Relaxed structures: Im-3m Na(100) on Immm V3B4(001)

1 cell of Na(100) on 2 of V3B4(001), with [010] along [110]; the film is strained by +2.2% and +0.3% in the plane and −1.1% along its normal. The learned potential PET-MAD placed the film on the substrate, for up to three pairs of terminations. DFT then relaxed up to 6 Å on each side of the interface, with the rest of the substrate held and the rest of the film rigid, and the same atoms of each slab alone.

The interface (B16Na6V12), relaxed in r2SCAN+rVV10:
34
Lattice="2.9671 3.0219 0 -2.9671 3.0219 0 0 0 38.4" pbc="T T F"
V 0.001 1.509 7.649
V 0.001 4.531 7.649
B -1.482 3.016 8.167
B 1.486 3.016 8.167
B 0 3.021 9.134
B 0 6.042 9.134
V 1.483 1.51 10.034
V 1.483 4.532 10.034
B -0.001 3.02 10.865
B -0.001 6.042 10.865
B -1.484 3.022 11.798
B 1.484 3.022 11.798
V 0 1.511 12.467
V 0 4.533 12.467
V -1.484 3.022 14.107
V 1.484 3.022 14.107
B 0 1.511 14.771
B 0 4.533 14.773
B -1.483 1.511 15.705
B 1.484 1.511 15.705
V 0 0.002 16.547
V 0 3.02 16.547
B -1.482 1.511 17.45
B 1.483 1.511 17.45
B 0.001 1.511 18.37
B 0 4.533 18.356
V -1.483 3.022 18.967
V 1.484 3.022 18.967
Na 0.002 1.512 21.273
Na 0.004 4.533 22.181
Na 0.015 1.503 24.73
Na 0.017 4.523 26.872
Na 0.005 1.486 28.931
Na 0.005 4.512 30.998

The strained slab of Im-3m Na(100) alone (Na6), relaxed in r2SCAN+rVV10:
6
Lattice="2.9671 3.0219 0 -2.9671 3.0219 0 0 0 24" pbc="T T F"
Na 0.023 1.505 6.587
Na 0.023 4.526 8.707
Na 0.025 1.502 10.858
Na 0.022 4.523 13.037
Na 0.01 1.486 15.097
Na 0.01 4.512 17.163
